Relaxed surfaces of CoYW2O8 (P-1)

Miller indices refer to the conventional cell with roughly a = 9.8 Å, b = 5.6 Å, c = 5.1 Å, alpha = 90.9°, beta = 94.0°, gamma = 90.7°. A slab's termination, or an adsorbate's site, needn't be the most stable one. Unless it was free, the lattice is the bulk crystal's, which may come from another functional.

A (010) slab with NH3 added as an adsorbate (8 Co, 3 H, 1 N, 64 O, 16 W and 8 Y atoms, net moment 16 μB), relaxed in r2SCAN+U with the first 32 atoms held:
100
Lattice="-10.2802 0 0 4.437 -9.7312 0 0 0 25.4564" pbc="T T F"
O -0.568 -3.462 6.414
O -2.646 -6.297 6.494
O 2.502 -6.324 6.485
O -5.693 -3.561 6.468
O -6.067 -8.551 6.636
O -0.929 -8.51 6.606
O -2.248 -1.21 6.574
O -7.369 -1.113 6.636
Co -8.912 -0.069 7.042
Co -3.831 -0.008 7.03
Y 0.952 -4.929 7.329
Y -4.181 -4.916 7.382
W -6.393 -2.342 7.591
W -1.301 -2.322 7.575
W -1.923 -7.486 7.657
W 3.23 -7.497 7.66
O -4.738 -1.348 8.046
O 0.238 -1.33 8.041
O -3.538 -8.389 8.057
O 1.618 -8.411 8.052
O -8.042 -3.423 8.091
O -2.71 -3.504 8.183
O -5.696 -6.226 8.273
O -0.569 -6.219 8.265
O -3.137 -6.175 9.088
O 1.993 -6.166 9.068
O -5.294 -3.487 9.088
O -0.188 -3.507 9.062
O -1.129 -8.328 9.345
O -7.387 -1.435 9.331
O -2.253 -1.399 9.313
O -6.284 -8.31 9.372
W -4.481 -7.451 9.731
W 0.636 -7.409 9.733
W -9 -2.343 9.661
W -3.906 -2.284 9.739
Y -1.668 -4.875 10.228
Y -6.735 -4.952 10.27
Co -1.344 -0.011 10.524
Co -6.4 -0.034 10.583
O 0.446 -1.17 10.71
O -3.78 -8.698 10.787
O 1.338 -8.659 10.812
O -8.501 -3.587 10.869
O -4.668 -1.093 10.879
O -5.063 -6.145 10.98
O 0.07 -6.075 10.956
O -3.373 -3.639 10.96
O -2.478 -6.067 12.023
O -5.986 -3.664 12.046
O 2.644 -6.135 12.053
O -0.732 -3.542 12.071
O 3.926 -8.703 12.183
O -1.228 -8.633 12.18
O -2.129 -1.153 12.224
O -7.24 -1.121 12.169
Co 0.536 -9.696 12.44
Co -8.953 -0.008 12.428
Y 0.979 -4.976 12.782
Y -4.217 -4.904 12.754
W 3.243 -7.496 13.305
W -1.933 -7.391 13.263
W -6.482 -2.35 13.275
W -1.297 -2.318 13.257
O -3.647 -8.353 13.626
O 0.299 -1.4 13.64
O 1.412 -8.304 13.678
O -4.8 -1.376 13.715
O -5.685 -6.23 13.916
O -0.57 -6.143 13.936
O -7.914 -3.526 13.928
O -2.694 -3.499 13.893
O -3.113 -6.2 14.743
O -5.253 -3.527 14.746
O 1.999 -6.22 14.789
O -0.19 -3.484 14.774
O -0.972 -8.379 14.934
O -2.303 -1.33 14.929
O -6.238 -8.416 14.952
O -7.467 -1.361 14.962
W -4.465 -7.552 15.349
W -3.907 -2.26 15.344
W 0.635 -7.455 15.373
W -9.037 -2.325 15.4
Y -1.656 -4.9 15.634
Y -6.672 -4.934 15.741
Co -6.402 -0.009 15.896
Co 3.126 -9.698 15.987
O -3.498 -8.609 16.408
O 1.536 -8.546 16.443
O -4.864 -1.218 16.421
O 0.261 -1.21 16.372
O -5.345 -6.376 16.541
O -0.136 -6.287 16.532
O -3.174 -3.438 16.513
O -8.388 -3.478 16.571
H -4.882 -3.853 17.844
N -5.879 -4.033 17.947
H -6.308 -3.212 18.357
H -5.96 -4.801 18.605

A (010) slab with NH3 added as an adsorbate (8 Co, 3 H, 1 N, 64 O, 16 W and 8 Y atoms, net moment 14 μB), relaxed in r2SCAN+U with the first 32 atoms held:
100
Lattice="-10.2802 0 0 4.437 -9.7312 0 0 0 25.4564" pbc="T T F"
O -0.568 -3.462 6.414
O -2.646 -6.297 6.494
O 2.502 -6.324 6.485
O -5.693 -3.561 6.468
O -6.067 -8.551 6.636
O -0.929 -8.51 6.606
O -2.248 -1.21 6.574
O -7.369 -1.113 6.636
Co -8.912 -0.069 7.042
Co -3.831 -0.008 7.03
Y 0.952 -4.929 7.329
Y -4.181 -4.916 7.382
W -6.393 -2.342 7.591
W -1.301 -2.322 7.575
W -1.923 -7.486 7.657
W 3.23 -7.497 7.66
O -4.738 -1.348 8.046
O 0.238 -1.33 8.041
O -3.538 -8.389 8.057
O 1.618 -8.411 8.052
O -8.042 -3.423 8.091
O -2.71 -3.504 8.183
O -5.696 -6.226 8.273
O -0.569 -6.219 8.265
O -3.137 -6.175 9.088
O 1.993 -6.166 9.068
O -5.294 -3.487 9.088
O -0.188 -3.507 9.062
O -1.129 -8.328 9.345
O -7.387 -1.435 9.331
O -2.253 -1.399 9.313
O -6.284 -8.31 9.372
W -4.488 -7.434 9.738
W 0.653 -7.432 9.736
W -8.995 -2.347 9.673
W -3.872 -2.277 9.709
Y -6.745 -4.952 10.344
Y -1.603 -4.913 10.288
Co -2.001 -9.674 10.628
Co 3.142 -9.721 10.587
O 0.443 -1.167 10.704
O -3.828 -8.701 10.806
O 1.329 -8.695 10.804
O -4.704 -1.144 10.76
O -8.492 -3.573 10.878
O -3.345 -3.546 10.881
O -5.041 -6.124 10.99
O 0.079 -6.123 10.969
O -2.511 -6.129 12.03
O -0.763 -3.67 12.045
O 2.615 -6.129 12.059
O -5.915 -3.653 12.054
O -1.207 -8.687 12.205
O 3.927 -8.667 12.198
O -7.227 -1.121 12.175
O -2.071 -1.117 12.165
Co -9.034 -0.041 12.434
Co 0.511 -9.717 12.477
Y 0.897 -4.962 12.822
Y -4.241 -4.91 12.819
W 3.178 -7.489 13.32
W -2.048 -7.442 13.291
W -6.52 -2.324 13.292
W -1.362 -2.332 13.267
O -3.678 -8.363 13.644
O -4.704 -1.482 13.618
O 0.421 -1.442 13.624
O 1.397 -8.363 13.701
O -0.617 -6.256 13.932
O -5.73 -6.222 13.924
O -7.892 -3.567 13.903
O -2.724 -3.574 13.896
O -3.203 -6.145 14.724
O 1.928 -6.259 14.76
O -5.333 -3.512 14.786
O -0.171 -3.512 14.775
O -2.304 -1.358 14.923
O -7.466 -1.321 14.933
O -1.041 -8.498 14.979
O -6.3 -8.377 14.982
W -3.921 -2.283 15.325
W -9.047 -2.249 15.329
W -4.549 -7.464 15.379
W 0.542 -7.538 15.366
Y -6.814 -4.944 15.647
Y -1.676 -4.902 15.619
Co 3.08 -9.719 15.971
Co -1.976 -9.714 16.253
O 1.486 -8.583 16.449
O -3.508 -8.487 16.384
O -4.835 -1.174 16.354
O 0.272 -1.168 16.368
O -0.183 -6.336 16.52
O -8.292 -3.396 16.528
O -3.176 -3.446 16.496
O -5.449 -6.285 16.562
H -7.356 -1.886 17.698
N -7.137 -0.91 17.896
H -8.004 -0.463 18.175
H -6.491 -0.886 18.677

A (010) slab with NH3 added as an adsorbate (8 Co, 3 H, 1 N, 64 O, 16 W and 8 Y atoms, net moment 16 μB), relaxed in r2SCAN+U with the first 32 atoms held:
100
Lattice="-10.2802 0 0 4.437 -9.7312 0 0 0 25.4564" pbc="T T F"
O -0.568 -3.462 6.414
O -2.646 -6.297 6.494
O 2.502 -6.324 6.485
O -5.693 -3.561 6.468
O -6.067 -8.551 6.636
O -0.929 -8.51 6.606
O -2.248 -1.21 6.574
O -7.369 -1.113 6.636
Co -8.912 -0.069 7.042
Co -3.831 -0.008 7.03
Y 0.952 -4.929 7.329
Y -4.181 -4.916 7.382
W -6.393 -2.342 7.591
W -1.301 -2.322 7.575
W -1.923 -7.486 7.657
W 3.23 -7.497 7.66
O -4.738 -1.348 8.046
O 0.238 -1.33 8.041
O -3.538 -8.389 8.057
O 1.618 -8.411 8.052
O -8.042 -3.423 8.091
O -2.71 -3.504 8.183
O -5.696 -6.226 8.273
O -0.569 -6.219 8.265
O -3.137 -6.175 9.088
O 1.993 -6.166 9.068
O -5.294 -3.487 9.088
O -0.188 -3.507 9.062
O -1.129 -8.328 9.345
O -7.387 -1.435 9.331
O -2.253 -1.399 9.313
O -6.284 -8.31 9.372
W -4.488 -7.435 9.739
W 0.651 -7.433 9.737
W -8.995 -2.346 9.674
W -3.872 -2.277 9.709
Y -6.747 -4.952 10.332
Y -1.604 -4.913 10.288
Co -2.002 -9.678 10.633
Co 3.139 -9.716 10.592
O 0.445 -1.166 10.704
O -3.824 -8.697 10.812
O 1.325 -8.695 10.805
O -4.704 -1.146 10.762
O -8.49 -3.573 10.878
O -3.344 -3.545 10.88
O -5.04 -6.123 10.987
O 0.077 -6.124 10.968
O -2.516 -6.138 12.027
O 2.614 -6.128 12.042
O -5.919 -3.652 12.043
O -0.753 -3.666 12.038
O -1.208 -8.689 12.213
O 3.933 -8.666 12.195
O -7.223 -1.117 12.181
O -2.077 -1.113 12.164
Co -9.024 -0.035 12.444
Co 0.508 -9.72 12.487
Y 0.902 -4.96 12.816
Y -4.244 -4.912 12.821
W 3.178 -7.481 13.31
W -2.048 -7.44 13.296
W -6.509 -2.333 13.288
W -1.36 -2.33 13.26
O -4.712 -1.478 13.63
O 0.425 -1.444 13.624
O -3.668 -8.381 13.679
O 1.407 -8.364 13.701
O -5.748 -6.203 13.918
O -0.619 -6.247 13.926
O -7.89 -3.561 13.907
O -2.71 -3.585 13.879
O 1.925 -6.251 14.744
O -3.214 -6.149 14.713
O -5.318 -3.533 14.772
O -0.166 -3.518 14.774
O -2.298 -1.371 14.922
O -7.457 -1.329 14.949
O -1.021 -8.482 14.987
O -6.298 -8.366 14.97
W -9.059 -2.262 15.334
W -3.907 -2.314 15.332
W 0.555 -7.536 15.366
W -4.568 -7.445 15.394
Y -6.826 -4.934 15.647
Y -1.666 -4.923 15.609
Co 3.08 -9.718 15.954
Co -6.516 -0.015 16.203
O -4.799 -1.235 16.387
O 0.261 -1.178 16.366
O 1.499 -8.58 16.45
O -3.554 -8.398 16.482
O -0.162 -6.328 16.52
O -3.153 -3.484 16.491
O -8.305 -3.394 16.539
O -5.488 -6.275 16.574
H -7.392 -1.834 17.87
N -7.029 -0.899 18.046
H -7.758 -0.371 18.514
H -6.231 -0.989 18.664

A (010) slab with NH3 added as an adsorbate (8 Co, 3 H, 1 N, 64 O, 16 W and 8 Y atoms, net moment 16 μB), relaxed in r2SCAN+U with the first 32 atoms held:
100
Lattice="-10.2802 0 0 4.437 -9.7312 0 0 0 25.4564" pbc="T T F"
O -0.568 -3.462 6.414
O -2.646 -6.297 6.494
O 2.502 -6.324 6.485
O -5.693 -3.561 6.468
O -6.067 -8.551 6.636
O -0.929 -8.51 6.606
O -2.248 -1.21 6.574
O -7.369 -1.113 6.636
Co -8.912 -0.069 7.042
Co -3.831 -0.008 7.03
Y 0.952 -4.929 7.329
Y -4.181 -4.916 7.382
W -6.393 -2.342 7.591
W -1.301 -2.322 7.575
W -1.923 -7.486 7.657
W 3.23 -7.497 7.66
O -4.738 -1.348 8.046
O 0.238 -1.33 8.041
O -3.538 -8.389 8.057
O 1.618 -8.411 8.052
O -8.042 -3.423 8.091
O -2.71 -3.504 8.183
O -5.696 -6.226 8.273
O -0.569 -6.219 8.265
O -3.137 -6.175 9.088
O 1.993 -6.166 9.068
O -5.294 -3.487 9.088
O -0.188 -3.507 9.062
O -1.129 -8.328 9.345
O -7.387 -1.435 9.331
O -2.253 -1.399 9.313
O -6.284 -8.31 9.372
W -4.491 -7.437 9.741
W 0.652 -7.431 9.736
W -9 -2.344 9.675
W -3.866 -2.276 9.709
Y -6.731 -4.912 10.316
Y -1.602 -4.929 10.285
Co -2.007 -9.677 10.627
Co 3.138 -9.69 10.617
O 0.437 -1.17 10.698
O -3.824 -8.691 10.82
O 1.318 -8.686 10.817
O -4.71 -1.151 10.762
O -8.496 -3.577 10.877
O -3.342 -3.554 10.871
O -5.048 -6.117 10.98
O 0.089 -6.126 10.979
O 2.62 -6.128 12.039
O -0.77 -3.686 12.004
O -2.514 -6.161 12.061
O -5.92 -3.661 12.058
O -1.188 -8.712 12.219
O 3.931 -8.682 12.195
O -7.258 -1.131 12.174
O -2.088 -1.135 12.153
Co -9.092 -0.018 12.467
Co -3.916 -0.029 12.488
Y -4.266 -4.9 12.806
Y 0.876 -4.914 12.827
W -1.37 -2.359 13.243
W -2.049 -7.484 13.304
W 3.121 -7.435 13.285
W -6.521 -2.285 13.306
O -4.673 -1.505 13.636
O 0.392 -1.453 13.601
O -3.658 -8.397 13.699
O 1.505 -8.417 13.713
O -0.598 -6.296 13.941
O -5.751 -6.232 13.918
O -7.897 -3.567 13.9
O -2.71 -3.631 13.879
O -0.183 -3.576 14.721
O -3.243 -6.2 14.756
O 1.91 -6.246 14.758
O -5.292 -3.56 14.778
O -6.138 -8.43 14.94
O -2.273 -1.41 14.911
O -0.987 -8.518 14.991
O -7.305 -1.396 14.967
W -3.889 -2.349 15.335
W -9.095 -2.235 15.325
W 0.557 -7.529 15.391
W -4.611 -7.41 15.403
Y -1.636 -4.916 15.602
Y -6.909 -4.819 15.64
Co -1.329 -0.035 15.916
Co -6.465 -0.105 16.177
O 1.57 -8.569 16.419
O -3.626 -8.452 16.42
O -4.717 -1.243 16.411
O 0.236 -1.178 16.399
O -3.126 -3.519 16.495
O -0.171 -6.368 16.558
O -5.381 -6.288 16.563
O -8.191 -3.414 16.567
H -7.458 -1.931 17.715
N -7.147 -0.983 17.96
H -7.942 -0.488 18.346
H -6.435 -1.063 18.676

A (010) slab (8 Co, 64 O, 16 W and 8 Y atoms, net moment 16 μB), relaxed in r2SCAN+U with the first 32 atoms held:
96
Lattice="-10.2802 0 0 4.437 -9.7312 0 0 0 25.4564" pbc="T T F"
O -0.568 -3.462 6.414
O -2.646 -6.297 6.494
O 2.502 -6.324 6.485
O -5.693 -3.561 6.468
O -6.067 -8.551 6.636
O -0.929 -8.51 6.606
O -2.248 -1.21 6.574
O -7.369 -1.113 6.636
Co -8.912 -0.069 7.042
Co -3.831 -0.008 7.03
Y 0.952 -4.929 7.329
Y -4.181 -4.916 7.382
W -6.393 -2.342 7.591
W -1.301 -2.322 7.575
W -1.923 -7.486 7.657
W 3.23 -7.497 7.66
O -4.738 -1.348 8.046
O 0.238 -1.33 8.041
O -3.538 -8.389 8.057
O 1.618 -8.411 8.052
O -8.042 -3.423 8.091
O -2.71 -3.504 8.183
O -5.696 -6.226 8.273
O -0.569 -6.219 8.265
O -3.137 -6.175 9.088
O 1.993 -6.166 9.068
O -5.294 -3.487 9.088
O -0.188 -3.507 9.062
O -1.129 -8.328 9.345
O -7.387 -1.435 9.331
O -2.253 -1.399 9.313
O -6.284 -8.31 9.372
W -4.489 -7.441 9.742
W 0.652 -7.431 9.736
W -9 -2.345 9.674
W -3.866 -2.275 9.71
Y -6.731 -4.92 10.313
Y -1.603 -4.922 10.28
Co -2.008 -9.684 10.621
Co 3.141 -9.692 10.622
O 0.437 -1.173 10.698
O -3.821 -8.693 10.819
O 1.321 -8.683 10.818
O -4.708 -1.151 10.764
O -8.496 -3.58 10.875
O -3.343 -3.552 10.872
O -5.047 -6.119 10.981
O 0.09 -6.122 10.977
O 2.628 -6.129 12.05
O -0.783 -3.678 12.012
O -2.511 -6.141 12.055
O -5.919 -3.666 12.052
O -1.183 -8.704 12.196
O 3.953 -8.69 12.193
O -7.259 -1.141 12.171
O -2.094 -1.129 12.17
Co -9.087 -0.041 12.477
Co -3.918 -0.026 12.494
Y -4.269 -4.904 12.811
Y 0.876 -4.905 12.824
W -2.023 -7.466 13.283
W 3.139 -7.445 13.283
W -1.387 -2.364 13.259
W -6.536 -2.306 13.301
O -4.7 -1.493 13.648
O 0.384 -1.479 13.606
O -3.623 -8.415 13.689
O 1.528 -8.413 13.703
O -5.721 -6.263 13.93
O -0.591 -6.271 13.937
O -7.893 -3.589 13.89
O -2.735 -3.623 13.903
O -0.213 -3.589 14.731
O -3.217 -6.231 14.764
O 1.925 -6.242 14.762
O -5.301 -3.564 14.77
O -6.103 -8.469 14.933
O -0.947 -8.496 14.928
O -2.319 -1.394 14.932
O -7.326 -1.419 14.967
W -9.119 -2.272 15.35
W -4.57 -7.47 15.401
W 0.579 -7.497 15.389
W -3.931 -2.324 15.354
Y -1.664 -4.906 15.629
Y -6.881 -4.84 15.663
Co -1.332 -0.037 15.931
Co -6.444 -0.07 15.97
O 1.575 -8.555 16.411
O -3.556 -8.537 16.392
O -4.84 -1.238 16.412
O 0.21 -1.198 16.393
O -8.251 -3.504 16.518
O -3.174 -3.496 16.508
O -0.188 -6.372 16.557
O -5.329 -6.35 16.564
